Relaxed point defects in Na5AuO3 (Ibam)

Each is one defect in a periodic cell, named by the atoms that it adds and removes. Nearby atoms may have rearranged, and its site needn't be the most stable one. Unless it was free, the lattice is the bulk crystal's, which may come from another functional.

One O vacancy (Au8Na40O23, charge +2), relaxed in r2SCAN:
71
Lattice="2.7269 -5.4266 8.9026 -2.7269 -5.4266 -8.9026 10.9075 0 0" pbc="T T T"
Na 5.406 -5.461 -7.408
Na 0.202 -5.626 -7.224
Au 8.264 -5.359 -5.999
O -1.267 -6.857 -5.938
O 4.172 -6.881 -5.937
Au 2.754 -5.426 -5.929
O 1.284 -3.988 -5.913
O 6.779 -3.966 -5.931
Na 2.719 -8.024 -4.527
Na 8.181 -8.031 -4.468
Na 2.741 -2.796 -4.477
Na 0.002 -5.399 -4.38
Na 5.477 -5.42 -4.449
Na 8.177 -2.846 -4.332
O 1.323 -6.856 -3.002
O 6.743 -6.902 -2.975
Au 2.733 -5.367 -2.986
O 4.169 -3.939 -2.989
Au 8.189 -5.462 -2.948
O 9.622 -4.001 -2.914
Na -0.018 -8.046 -1.703
Na 3.013 -7.867 -1.708
Na 5.638 -8.314 -1.452
Na 5.447 -5.462 -1.484
Na 5.265 -2.63 -1.462
Na 8.305 -8.054 -1.449
Na 0.036 -5.363 -1.438
Na 2.513 -2.855 -1.442
Na 7.963 -2.862 -1.41
Na -0.219 -2.583 -1.402
Na 10.643 -10.798 0.02
O 7.124 -9.36 -0.011
O 4.248 -7.088 0.003
O 9.93 -7.01 0.014
Na 2.717 -5.426 -0.004
Na 8.236 -5.446 -0.001
O 6.488 -3.983 -0.014
O 1.061 -3.898 0.009
O 3.763 -1.462 -0.01
O 9.182 -1.538 0.014
Na 5.53 -0.064 -0.012
Na 5.639 -8.317 1.422
Na 8.304 -8.06 1.427
Na 5.443 -5.472 1.433
Na 2.518 -2.851 1.411
Na 7.963 -2.867 1.45
Na 5.264 -2.629 1.408
Na 10.943 -5.344 1.483
Na 10.691 -2.578 1.453
Na 10.876 -8.029 1.749
Na 3.003 -7.872 1.716
O 6.743 -6.89 2.91
Au 8.204 -5.454 2.929
O 4.152 -3.95 2.936
Au 2.735 -5.396 3.01
O 9.631 -3.99 2.969
O 1.322 -6.87 3.067
Na 8.18 -8.016 4.43
Na 5.479 -5.405 4.357
Na 2.731 -2.798 4.375
Na 8.185 -2.835 4.427
Na 10.908 -5.42 4.469
Na 2.722 -8.031 4.567
O 9.623 -6.885 5.942
O 4.188 -6.846 5.943
Au 8.196 -5.437 5.912
O 6.739 -3.987 5.9
O 12.237 -3.95 5.936
Au 2.806 -5.355 6.015
Na 5.658 -5.624 7.213
Na 10.871 -5.458 7.42

One O vacancy (Au8Na40O23, charge +1, atomic moments summing to 0.3 μB), relaxed in r2SCAN:
71
Lattice="2.7269 -5.4266 8.9026 -2.7269 -5.4266 -8.9026 10.9075 0 0" pbc="T T T"
Na 5.437 -5.446 -7.422
Na 0.125 -5.574 -7.299
Au 8.229 -5.387 -5.961
O -1.268 -6.875 -5.92
O 4.175 -6.878 -5.935
Au 2.748 -5.424 -5.94
O 1.29 -3.983 -5.928
O 6.76 -3.956 -5.933
Na 2.731 -8.026 -4.502
Na 8.181 -8.025 -4.458
Na 5.481 -5.417 -4.451
Na 2.739 -2.812 -4.472
Na 0.001 -5.405 -4.408
Na 8.181 -2.839 -4.38
O 1.315 -6.865 -2.988
O 6.741 -6.893 -2.966
Au 2.736 -5.39 -2.976
O 4.179 -3.954 -2.986
Au 8.186 -5.442 -2.946
O 9.624 -3.982 -2.935
Na 0.039 -8.116 -1.608
Na 2.962 -7.938 -1.606
Na 5.45 -5.453 -1.466
Na 5.277 -2.622 -1.456
Na 5.632 -8.294 -1.444
Na 8.314 -8.035 -1.445
Na 0.013 -5.376 -1.449
Na 2.532 -2.86 -1.441
Na 7.983 -2.845 -1.42
Na -0.197 -2.576 -1.416
Na 10.759 -10.812 0.021
O 7.12 -9.357 -0.007
O 4.304 -7.014 -0.003
O 9.873 -6.962 0.005
Na 2.702 -5.434 0.001
Na 8.204 -5.43 0.002
O 6.504 -3.95 -0.004
O 1.056 -3.901 0.007
O 3.787 -1.506 -0.008
O 9.214 -1.525 0.011
Na 5.501 -0.047 -0.015
Na 5.633 -8.297 1.419
Na 8.313 -8.036 1.431
Na 5.443 -5.457 1.442
Na 2.526 -2.853 1.425
Na 5.271 -2.62 1.423
Na 10.911 -5.373 1.471
Na 7.982 -2.846 1.452
Na 10.711 -2.576 1.462
Na 10.941 -8.118 1.629
Na 2.955 -7.935 1.605
O 6.737 -6.885 2.928
Au 8.19 -5.44 2.938
O 1.306 -6.874 3.021
Au 2.734 -5.409 2.986
O 4.163 -3.957 2.95
O 9.622 -3.981 2.972
Na 8.181 -8.015 4.432
Na 5.467 -5.414 4.393
Na 2.736 -2.815 4.41
Na 8.185 -2.826 4.438
Na 2.727 -8.021 4.519
Na 10.915 -5.421 4.462
O 4.191 -6.872 5.931
O 9.626 -6.885 5.938
Au 8.19 -5.439 5.924
O 6.744 -3.984 5.912
O 12.219 -3.951 5.937
Au 2.773 -5.391 5.985
Na 5.583 -5.572 7.293
Na 10.893 -5.447 7.428

One Au vacancy (Au7Na40O24, charge -1), loosely relaxed in r2SCAN:
71
Lattice="2.7269 -5.4266 8.9026 -2.7269 -5.4266 -8.9026 10.9075 0 0" pbc="T T T"
Na 8.181 -5.419 -8.54
Na -0.005 -5.533 -7.375
Na 5.456 -5.316 -7.392
O -1.152 -7.008 -5.973
O 6.61 -3.839 -5.995
O 4.165 -6.883 -5.937
Au 2.733 -5.426 -5.945
O 1.291 -3.978 -5.923
Na 8.234 -7.886 -4.556
Na 5.559 -5.335 -4.555
Na 8.123 -2.961 -4.567
Na 2.727 -8.033 -4.463
Na -0.1 -5.519 -4.535
Na 2.726 -2.832 -4.456
O 6.745 -6.858 -3.015
Au 2.733 -5.438 -2.964
Au 8.173 -5.405 -3.014
O 4.159 -3.971 -2.979
O 9.607 -3.962 -2.985
O 1.317 -6.915 -2.945
Na 5.627 -8.231 -1.464
Na 8.356 -8.006 -1.492
Na 0.012 -5.427 -1.514
Na 5.446 -5.418 -1.498
Na 2.56 -2.852 -1.451
Na 8.026 -2.787 -1.462
Na 5.286 -2.6 -1.479
Na 0.173 -8.289 -1.414
Na 2.889 -8.058 -1.433
Na -0.17 -2.575 -1.396
O 7.084 -9.308 -0.041
O 4.374 -6.954 -0.008
O 9.836 -6.911 -0.038
Na 2.699 -5.474 -0.015
Na 8.213 -5.375 -0.027
O 1.072 -3.938 -0.017
O 6.541 -3.894 -0.03
O 3.823 -1.536 -0.03
O 1.638 -9.369 0.064
O 9.281 -1.481 0.06
Na 8.308 -7.954 1.409
Na 5.461 -5.423 1.444
Na 2.609 -2.892 1.44
Na 8.025 -2.785 1.442
Na 5.292 -2.601 1.44
Na 5.623 -8.251 1.453
Na 10.984 -8.271 1.509
Na 2.882 -8.067 1.465
Na 10.907 -5.427 1.459
Na 10.835 -2.581 1.527
Au 8.147 -5.379 2.947
O 1.29 -6.9 2.968
O 6.68 -6.807 2.958
Au 2.764 -5.482 2.957
O 4.222 -4.044 2.958
O 9.61 -3.951 2.964
Na 8.165 -7.962 4.385
Na 2.743 -2.887 4.408
Na 2.713 -8.041 4.485
Na 5.452 -5.427 4.469
Na 10.912 -5.422 4.463
Na 8.193 -2.799 4.465
O 6.732 -3.958 5.944
O 4.171 -6.898 5.955
O 9.62 -6.858 5.955
Au 2.73 -5.441 5.985
Au 8.174 -5.415 5.953
O 12.21 -3.982 5.956
Na 5.422 -5.449 7.482
Na 10.94 -5.4 7.477
Na 8.182 -5.425 8.901

One interstitial O atom (Au8Na40O25, charge -2), loosely relaxed in r2SCAN:
73
Lattice="2.7269 -5.4266 8.9026 -2.7269 -5.4266 -8.9026 10.9075 0 0" pbc="T T T"
Na 8.194 -5.428 -8.851
Na -0.029 -5.366 -7.437
Na 5.568 -5.539 -7.297
O 3.762 -6.944 -6.106
Au 2.522 -5.394 -5.97
O 6.6 -6.943 -5.867
O -1.151 -6.809 -5.914
Au 8.318 -5.287 -5.931
O 1.216 -3.83 -5.9
O 6.807 -3.839 -5.935
Na 2.667 -8.039 -4.469
Na 8.078 -7.821 -4.492
Na 5.608 -5.568 -4.479
Na -0.042 -5.333 -4.483
Na 8.219 -2.809 -4.47
Na 2.696 -2.861 -4.43
O 1.294 -6.873 -2.956
Au 2.742 -5.435 -2.959
O 9.694 -3.893 -2.956
Au 8.27 -5.354 -2.87
O 4.17 -3.985 -2.948
O 6.874 -6.805 -2.665
Na 0.193 -8.246 -1.458
Na 2.937 -8.006 -1.478
Na 0.023 -5.404 -1.477
Na 2.546 -2.819 -1.455
Na 8.006 -2.816 -1.46
Na 5.28 -2.613 -1.467
Na 5.664 -8.262 -1.442
Na 8.394 -8.032 -1.426
Na 5.488 -5.427 -1.435
Na -0.15 -2.575 -1.437
O 9.259 -1.489 -0.156
O 1.684 -9.318 -0.077
O 7.108 -9.371 0.006
O 9.875 -6.959 -0.018
O 4.371 -6.94 0.001
Na 2.76 -5.39 -0.012
Na 8.233 -5.393 0.044
O 1.085 -3.903 -0.007
O 6.524 -3.915 0.003
O 3.776 -1.518 -0.048
Na 5.576 -0.143 0.07
Na 5.591 -8.309 1.449
Na 8.38 -8.103 1.406
Na 2.869 -8.005 1.439
Na 10.965 -5.479 1.413
Na 2.482 -2.773 1.444
Na 5.174 -2.689 1.391
Na 11.113 -8.275 1.472
Na 5.467 -5.472 1.482
Na 8.011 -2.699 1.505
Na 10.586 -2.583 1.553
O 1.3 -6.856 2.948
Au 8.117 -5.652 2.922
Au 2.722 -5.412 2.943
O 9.634 -4.365 2.855
O 6.585 -6.988 3.019
O 4.152 -3.983 2.973
Na 8.176 -2.962 4.197
Na 8.175 -8.117 4.438
Na 2.709 -7.972 4.44
Na 5.43 -5.449 4.442
Na 10.922 -5.418 4.432
Na 2.685 -2.777 4.432
O 4.184 -6.855 5.949
O 9.584 -6.889 5.948
Au 2.741 -5.398 5.947
Au 8.166 -5.424 5.929
O 6.749 -3.951 5.878
O 12.205 -3.955 5.928
Na 5.484 -5.405 7.433
Na 10.918 -5.402 7.431

One interstitial O atom (Au8Na40O25, charge -1, atomic moments summing to 0.8 μB), loosely relaxed in r2SCAN:
73
Lattice="2.7269 -5.4266 8.9026 -2.7269 -5.4266 -8.9026 10.9075 0 0" pbc="T T T"
Na 0.014 -5.409 -7.451
Na 5.517 -5.511 -7.362
O 3.906 -6.968 -6.016
Au 2.601 -5.438 -5.956
O -1.201 -6.814 -5.92
O 6.712 -6.813 -5.887
Au 8.294 -5.315 -5.944
O 1.24 -3.911 -5.916
O 6.828 -3.873 -5.938
Na 8.107 -7.905 -4.473
Na 5.538 -5.507 -4.466
Na 2.682 -8.059 -4.439
Na 0.008 -5.385 -4.446
Na 2.706 -2.86 -4.442
Na 8.198 -2.782 -4.438
O 1.292 -6.878 -2.951
O 4.179 -3.992 -2.968
O 9.672 -3.926 -2.994
Au 2.738 -5.434 -2.948
Au 8.236 -5.377 -2.897
O 6.83 -6.834 -2.741
Na 0.187 -8.253 -1.456
Na 2.921 -8.029 -1.454
Na 0.01 -5.416 -1.467
Na 2.538 -2.824 -1.45
Na 7.992 -2.82 -1.455
Na -0.17 -2.59 -1.456
Na 5.274 -2.618 -1.46
Na 5.652 -8.268 -1.44
Na 8.374 -8.035 -1.434
Na 5.471 -5.437 -1.437
O 9.25 -1.503 -0.132
O 7.12 -9.373 0.015
O 1.663 -9.338 -0.02
O 4.371 -6.955 0.006
O 9.857 -6.949 -0.017
Na 2.744 -5.409 0
Na 8.201 -5.416 0.022
O 1.071 -3.905 -0.003
O 6.528 -3.915 0.002
O 3.784 -1.521 -0.032
Na 5.54 -0.103 0.02
Na 10.906 -0.005 0.001
Na 11.095 -8.238 1.443
Na 8.371 -8.076 1.423
Na 2.889 -8.017 1.447
Na 10.923 -5.443 1.445
Na 2.507 -2.793 1.441
Na 5.232 -2.657 1.422
Na 5.611 -8.306 1.451
Na 5.448 -5.458 1.47
Na 8.041 -2.748 1.471
Na 10.634 -2.588 1.495
Au 8.12 -5.573 2.937
Au 2.716 -5.425 2.947
O 9.598 -4.212 2.89
O 6.631 -6.965 3.003
O 1.285 -6.873 2.958
O 4.141 -3.978 2.964
Na 8.197 -2.839 4.272
Na 8.176 -8.072 4.444
Na 2.722 -7.995 4.437
Na 5.429 -5.448 4.439
Na 10.895 -5.409 4.432
Na 2.698 -2.8 4.437
O 4.168 -6.861 5.942
O 9.588 -6.88 5.94
Au 2.727 -5.406 5.935
Au 8.165 -5.417 5.927
O 12.193 -3.956 5.911
O 6.75 -3.948 5.892
Na 5.468 -5.417 7.431
Na 10.912 -5.413 7.422

One interstitial Na atom (Au8Na41O24, charge +1), relaxed in r2SCAN:
73
Lattice="2.7269 -5.4266 8.9026 -2.7269 -5.4266 -8.9026 10.9075 0 0" pbc="T T T"
Na 0.087 -5.377 -7.37
Na 5.339 -5.497 -7.317
O -1.314 -6.868 -5.992
Au 8.156 -5.414 -5.999
O 6.712 -3.967 -6.028
O 4.125 -6.889 -5.923
Au 2.714 -5.404 -5.928
O 1.29 -3.941 -5.916
Na 8.155 -7.998 -4.471
Na 8.139 -2.832 -4.483
Na 2.703 -8.014 -4.449
Na -0.028 -5.402 -4.449
Na 5.441 -5.419 -4.426
Na 2.697 -2.801 -4.43
O 1.277 -6.855 -2.989
O 6.718 -6.862 -2.982
Au 2.709 -5.404 -2.954
Au 8.152 -5.403 -2.984
O 4.152 -3.962 -2.96
O 9.582 -3.956 -2.984
Na 0.256 -8.211 -1.503
Na 8.306 -7.932 -1.535
Na -0.019 -5.436 -1.477
Na 5.445 -5.415 -1.456
Na 2.533 -2.84 -1.455
Na -0.241 -2.632 -1.496
Na 5.649 -8.253 -1.446
Na 2.925 -8.02 -1.437
Na 7.992 -2.813 -1.448
Na 5.239 -2.591 -1.442
Na 5.475 -10.849 0.002
Na 9.644 -9.775 0.004
O 1.593 -9.387 0.001
O 7.231 -9.367 -0.004
O 9.827 -7.059 -0.001
O 4.389 -6.951 0.005
Na 2.719 -5.407 0.007
Na 8.182 -5.444 -0.014
O 1.012 -3.881 -0.004
O 6.545 -3.878 -0.002
O 3.732 -1.473 0.002
O 9.342 -1.342 -0.005
Na 0.709 -0.623 -0.012
Na 2.919 -8.015 1.448
Na 7.995 -2.813 1.445
Na 5.243 -2.588 1.443
Na 5.645 -8.253 1.451
Na 11.165 -8.222 1.497
Na 8.297 -7.931 1.521
Na 5.443 -5.411 1.462
Na 10.887 -5.445 1.464
Na 2.537 -2.84 1.456
Na 10.671 -2.636 1.486
O 1.275 -6.857 2.984
O 6.704 -6.859 2.987
Au 2.714 -5.409 2.965
Au 8.147 -5.408 2.959
O 4.145 -3.952 2.966
O 9.586 -3.963 2.973
Na 5.407 -5.405 4.446
Na 10.899 -5.413 4.43
Na 2.702 -7.989 4.467
Na 8.14 -8.032 4.456
Na 2.698 -2.814 4.45
Na 8.153 -2.804 4.452
O 9.578 -6.901 5.911
Au 8.163 -5.422 5.924
O 6.748 -3.95 5.927
O 4.131 -6.853 6.01
Au 2.698 -5.396 5.998
O 12.165 -3.946 5.996
Na 10.796 -5.495 7.309
Na 5.544 -5.376 7.379

One interstitial Au atom (Au9Na40O24, charge +3), loosely relaxed in r2SCAN:
73
Lattice="2.7269 -5.4266 8.9026 -2.7269 -5.4266 -8.9026 10.9075 0 0" pbc="T T T"
Na 0.153 -5.398 -7.28
Na 5.524 -5.574 -7.14
O -1.304 -6.829 -6.095
O 4.121 -6.877 -5.929
Au 2.74 -5.37 -5.943
Au 8.176 -5.377 -5.863
O 1.294 -3.91 -5.928
O 6.71 -3.962 -5.687
Na 2.701 -8.012 -4.491
Na 8.171 -7.97 -4.542
Na -0.045 -5.368 -4.454
Na 2.714 -2.784 -4.396
Na 5.444 -5.396 -4.319
Na 8.158 -2.775 -4.342
O 1.282 -6.811 -3.044
Au 2.718 -5.377 -2.969
O 6.741 -6.879 -2.935
Au 8.19 -5.439 -2.91
O 4.146 -3.939 -2.89
O 9.582 -3.937 -2.918
Na 0.124 -8.181 -1.778
Na 8.244 -8.126 -1.694
Na 0.061 -5.276 -1.593
Na 5.507 -8.191 -1.544
Na 2.816 -7.957 -1.531
Na 7.889 -2.957 -1.497
Na 2.527 -2.836 -1.483
Na -0.238 -2.483 -1.544
Na 5.426 -5.398 -1.443
Na 5.2 -2.558 -1.402
Au 9.782 -9.664 -0.005
O 7.683 -9.632 0.006
O 0.995 -9.464 -0.007
O 9.711 -7.565 0.017
O 4.313 -7.038 -0.009
Na 8.089 -5.665 0.009
Na 2.729 -5.365 -0.023
O 6.536 -3.909 0.017
O 0.954 -3.815 -0.024
O 3.68 -1.374 -0.009
O 9.668 -0.915 -0.006
Na 5.663 -0.056 -0.007
Na 1.018 -0.813 0.082
Na 2.534 -2.862 1.428
Na 5.197 -2.539 1.428
Na 2.807 -7.956 1.489
Na 5.415 -5.391 1.461
Na 10.969 -5.315 1.522
Na 10.632 -2.541 1.492
Na 5.491 -8.183 1.566
Na 7.847 -2.974 1.581
Na 8.233 -8.134 1.724
Na 11.039 -8.211 1.776
Au 2.746 -5.384 2.921
O 9.558 -3.961 2.91
O 4.176 -3.937 2.895
O 6.715 -6.884 2.985
O 1.294 -6.813 2.975
Au 8.171 -5.463 2.95
Na 2.711 -2.764 4.292
Na 5.426 -5.392 4.401
Na 10.884 -5.373 4.365
Na 8.175 -2.796 4.449
Na 2.729 -7.956 4.458
Na 8.142 -8.013 4.564
O 12.18 -3.934 5.698
Au 2.731 -5.37 5.839
O 6.738 -3.918 5.921
O 9.56 -6.875 6
O 4.162 -6.83 5.991
Au 8.176 -5.377 5.959
Na 10.99 -5.566 7.149
Na 5.545 -5.403 7.265

One interstitial Au atom (Au9Na40O24, charge +1), loosely relaxed in r2SCAN:
73
Lattice="2.7269 -5.4266 8.9026 -2.7269 -5.4266 -8.9026 10.9075 0 0" pbc="T T T"
Na 0.061 -5.415 -7.41
Au 5.326 -5.466 -6.157
O 6.785 -3.993 -6.145
O 3.944 -6.959 -5.987
Au 8.249 -5.481 -6.023
O -1.272 -6.929 -5.941
Au 2.524 -5.434 -5.872
O 1.186 -3.937 -5.836
Na 8.153 -8.054 -4.467
Na 8.158 -2.87 -4.512
Na 2.671 -8.086 -4.39
Na -0.063 -5.446 -4.42
Na 2.655 -2.828 -4.371
Na 5.426 -5.431 -3.594
O 9.595 -4.002 -3.015
O 6.81 -6.962 -2.855
O 1.26 -6.923 -2.947
Au 8.199 -5.467 -2.945
Au 2.65 -5.44 -2.881
O 4.033 -3.929 -2.802
Na 0.193 -8.35 -1.462
Na 8.379 -8.018 -1.495
Na 8.023 -2.848 -1.507
Na -0.159 -2.739 -1.543
Na 5.643 -8.336 -1.408
Na 2.922 -8.042 -1.411
Na 0.013 -5.511 -1.443
Na 2.556 -2.815 -1.373
Na 5.268 -2.59 -1.417
Na 5.505 -5.474 -1.13
O 9.4 -1.519 -0.181
Na 0.616 -0.524 -0.222
O 7.183 -9.342 -0.06
O 1.674 -9.409 -0.014
O 9.846 -7 -0.009
Na 2.716 -5.453 0.041
Na 8.286 -5.348 0.027
O 1.059 -3.933 0.007
O 6.57 -3.878 0.025
O 4.388 -6.987 0.073
O 3.813 -1.502 0.051
Na 5.717 -0.167 0.134
Na 9.179 -10.25 0.442
Na 8.026 -2.669 1.33
Na 11.16 -8.268 1.372
Na 8.278 -7.906 1.424
Na 10.692 -2.655 1.422
Na 5.649 -8.335 1.469
Na 2.903 -8.05 1.47
Na 10.901 -5.462 1.459
Na 2.548 -2.864 1.479
Na 5.225 -2.693 1.458
Na 5.453 -5.476 1.589
O 9.559 -3.969 2.917
O 1.247 -6.903 2.95
O 6.708 -6.905 3.011
Au 2.7 -5.461 2.963
Au 8.135 -5.429 2.956
O 4.148 -4.021 2.997
Na 10.865 -5.449 4.354
Na 2.701 -2.855 4.449
Na 8.182 -2.828 4.431
Na 8.087 -8.065 4.452
Na 2.678 -7.997 4.474
Na 5.421 -5.452 4.506
O 9.57 -6.959 5.864
Au 8.179 -5.456 5.916
Au 2.694 -5.422 5.942
O 6.782 -3.961 5.92
O 12.139 -4.001 5.867
O 4.148 -6.857 6.05
Na 10.853 -5.502 7.195
Na 5.661 -5.391 7.443

One interstitial Au atom (Au9Na40O24, charge +2, atomic moments summing to 0.9 μB), loosely relaxed in r2SCAN:
73
Lattice="2.7269 -5.4266 8.9026 -2.7269 -5.4266 -8.9026 10.9075 0 0" pbc="T T T"
Na 0.156 -5.35 -7.354
Na 5.332 -5.494 -7.165
O -1.334 -6.796 -6.113
O 4.097 -6.915 -5.898
Au 2.716 -5.405 -5.906
Au 8.112 -5.375 -5.918
O 1.32 -3.918 -5.893
O 6.624 -4.005 -5.698
Na 8.157 -7.982 -4.584
Na -0.061 -5.376 -4.486
Na 2.687 -8.033 -4.437
Na 2.697 -2.79 -4.384
Na 8.137 -2.795 -4.434
Na 5.406 -5.432 -4.313
O 6.759 -6.874 -2.971
O 1.243 -6.842 -3.015
O 9.587 -3.926 -2.951
Au 2.681 -5.407 -2.944
Au 8.188 -5.417 -2.943
O 4.107 -3.963 -2.88
Na 8.333 -8.05 -1.724
Na 0.366 -8.325 -1.571
Na 0.026 -5.341 -1.594
Na 5.66 -8.231 -1.462
Na 3.007 -7.96 -1.455
Na 7.932 -2.896 -1.497
Na -0.254 -2.504 -1.506
Na 5.453 -5.388 -1.449
Na 2.494 -2.826 -1.446
Na 5.207 -2.589 -1.403
Au 9.601 -9.738 -0.001
O 7.195 -9.398 0.002
O 1.814 -9.316 -0.007
O 9.748 -7.608 0.011
O 4.466 -6.923 0.005
Na 8.068 -5.656 -0.008
Na 2.753 -5.369 -0.004
O 0.93 -3.884 -0.021
O 6.572 -3.892 0.011
O 3.698 -1.474 0.003
O 9.441 -1.002 -0.008
Na 0.886 -0.527 0.038
Na 5.454 -0.034 0.002
Na 2.5 -2.84 1.439
Na 10.636 -2.536 1.441
Na 11.294 -8.323 1.544
Na 5.641 -8.233 1.498
Na 2.996 -7.946 1.461
Na 5.435 -5.392 1.488
Na 10.941 -5.383 1.513
Na 7.908 -2.899 1.528
Na 5.209 -2.576 1.455
Na 8.308 -8.061 1.729
Au 2.721 -5.401 2.935
Au 8.159 -5.44 2.947
O 9.561 -3.954 2.886
O 4.145 -3.948 2.94
O 6.715 -6.873 3.019
O 1.276 -6.844 2.957
Na 10.859 -5.41 4.346
Na 5.391 -5.403 4.44
Na 2.693 -2.767 4.365
Na 2.711 -7.964 4.461
Na 8.172 -2.806 4.453
Na 8.105 -8.048 4.559
O 12.108 -3.966 5.684
O 9.546 -6.912 5.946
Au 2.661 -5.377 5.886
Au 8.158 -5.415 5.929
O 6.766 -3.931 5.906
O 4.119 -6.81 6.039
Na 10.792 -5.484 7.164
Na 5.576 -5.369 7.327

O in place of one Na atom (Au8Na39O25, charge +1), loosely relaxed in r2SCAN:
72
Lattice="2.7269 -5.4266 8.9026 -2.7269 -5.4266 -8.9026 10.9075 0 0" pbc="T T T"
Na 5.594 -5.405 -7.523
Na 0.076 -5.552 -7.399
Au 2.739 -5.449 -5.959
O 4.159 -6.904 -5.948
O -1.233 -6.827 -5.889
Au 8.326 -5.301 -5.908
O 1.295 -3.999 -5.935
O 6.808 -3.934 -5.925
Na 8.192 -8.073 -4.533
Na 2.716 -8.05 -4.472
Na 5.413 -5.43 -4.516
Na 2.727 -2.84 -4.473
Na 0.102 -5.434 -4.417
Na 8.179 -2.723 -4.441
Au 8.164 -5.434 -3.18
O 6.742 -6.888 -3.065
Au 2.727 -5.455 -2.954
O 4.16 -4.001 -3.009
O 9.588 -3.993 -3.035
O 1.308 -6.939 -2.9
Na 5.622 -8.31 -1.458
Na 2.894 -8.023 -1.504
Na 8.33 -8.024 -1.509
Na 5.402 -5.484 -1.51
Na 0.012 -5.408 -1.478
Na 2.525 -2.87 -1.47
Na 7.949 -2.864 -1.499
Na 5.243 -2.632 -1.483
Na 0.064 -8.405 -1.383
Na -0.178 -2.436 -1.375
O 9.83 -6.921 -0.058
O 6.484 -3.998 -0.068
O 7.136 -9.33 -0.03
O 4.299 -7.029 -0.013
Na 2.693 -5.434 0.004
Na 8.208 -5.403 -0.004
O 1.046 -3.886 -0.016
O 9.084 -1.636 0.003
O 3.814 -1.54 -0.02
Na 5.576 -0.101 -0.025
O 1.617 -9.402 0.27
O 0.575 -10.339 0.712
Na 5.629 -8.315 1.418
Na 8.326 -8.016 1.416
Na 5.417 -5.487 1.444
Na 2.521 -2.84 1.427
Na 5.259 -2.643 1.412
Na 10.728 -2.432 1.362
Na 10.955 -8.167 1.494
Na 10.893 -5.333 1.462
Na 7.947 -2.887 1.474
Na 2.923 -7.985 1.585
O 6.74 -6.896 2.931
Au 2.716 -5.417 2.946
Au 8.18 -5.443 2.935
O 4.152 -3.969 2.948
O 9.6 -3.965 2.95
O 1.272 -6.868 2.963
Na 8.175 -8.023 4.436
Na 5.444 -5.439 4.44
Na 8.152 -2.856 4.441
Na 2.723 -8.026 4.479
Na 10.878 -5.398 4.463
Na 2.746 -2.823 4.475
O 4.166 -6.885 5.915
O 9.603 -6.875 5.924
Au 2.735 -5.425 5.924
Au 8.145 -5.448 5.941
O 12.205 -3.966 5.9
O 6.697 -4 5.965
Na 5.388 -5.553 7.462
Na 11.039 -5.421 7.469

O in place of one Na atom (Au8Na39O25, charge -1), relaxed in r2SCAN:
72
Lattice="2.7269 -5.4266 8.9026 -2.7269 -5.4266 -8.9026 10.9075 0 0" pbc="T T T"
Na -0.154 -5.429 -7.518
Na 5.616 -5.409 -7.503
O -1.262 -6.882 -5.895
O 4.177 -6.888 -5.91
Au 2.758 -5.417 -5.937
Au 8.21 -5.416 -5.899
O 1.334 -3.956 -5.914
O 6.748 -3.974 -5.895
Na 8.204 -8.036 -4.473
Na 0.029 -5.419 -4.47
Na 5.471 -5.421 -4.47
Na 8.214 -2.819 -4.507
Na 2.738 -8.027 -4.446
Na 2.752 -2.815 -4.442
O 1.308 -6.873 -2.975
O 6.771 -6.886 -2.975
Au 2.743 -5.417 -2.953
O 4.191 -3.965 -2.969
O 9.629 -3.953 -2.964
Au 8.206 -5.428 -2.945
Na 7.903 -2.932 -1.564
Na 2.993 -7.983 -1.466
Na 8.409 -8.039 -1.453
Na 0.006 -5.445 -1.464
Na 5.47 -5.406 -1.468
Na 0.215 -8.414 -1.36
Na 5.688 -8.245 -1.437
Na 2.515 -2.829 -1.446
Na 5.238 -2.571 -1.427
Na -0.171 -2.456 -1.38
Na 5.4 -10.804 0.004
O 7.132 -9.343 0.003
O 1.86 -9.194 -0.002
O 9.841 -6.958 0.003
O 4.478 -6.895 0.001
Na 2.706 -5.478 0.002
Na 8.203 -5.418 -0.004
O 1.057 -3.923 -0.004
O 6.505 -3.91 0
O 8.936 -1.782 -0.001
O 3.767 -1.521 -0.002
O 10.057 -0.735 -0.002
Na 11.124 -8.419 1.345
Na 2.52 -2.831 1.448
Na 5.234 -2.571 1.437
Na 10.739 -2.456 1.375
Na 5.691 -8.247 1.451
Na 2.997 -7.984 1.464
Na 8.412 -8.04 1.454
Na 5.466 -5.406 1.468
Na 10.919 -5.447 1.462
Na 7.897 -2.929 1.556
Au 2.746 -5.426 2.941
O 1.305 -6.881 2.962
O 6.769 -6.883 2.986
Au 8.208 -5.438 2.969
O 4.182 -3.961 2.971
O 9.62 -3.958 2.964
Na 2.743 -8.026 4.464
Na 8.202 -8.036 4.463
Na 5.474 -5.42 4.475
Na 10.925 -5.425 4.459
Na 2.747 -2.818 4.474
Na 8.214 -2.809 4.47
O 4.191 -6.88 5.896
O 9.632 -6.882 5.915
Au 2.746 -5.42 5.895
Au 8.197 -5.426 5.949
O 6.782 -3.953 5.913
O 12.199 -3.971 5.888
Na 5.288 -5.428 7.518
Na 11.074 -5.406 7.505
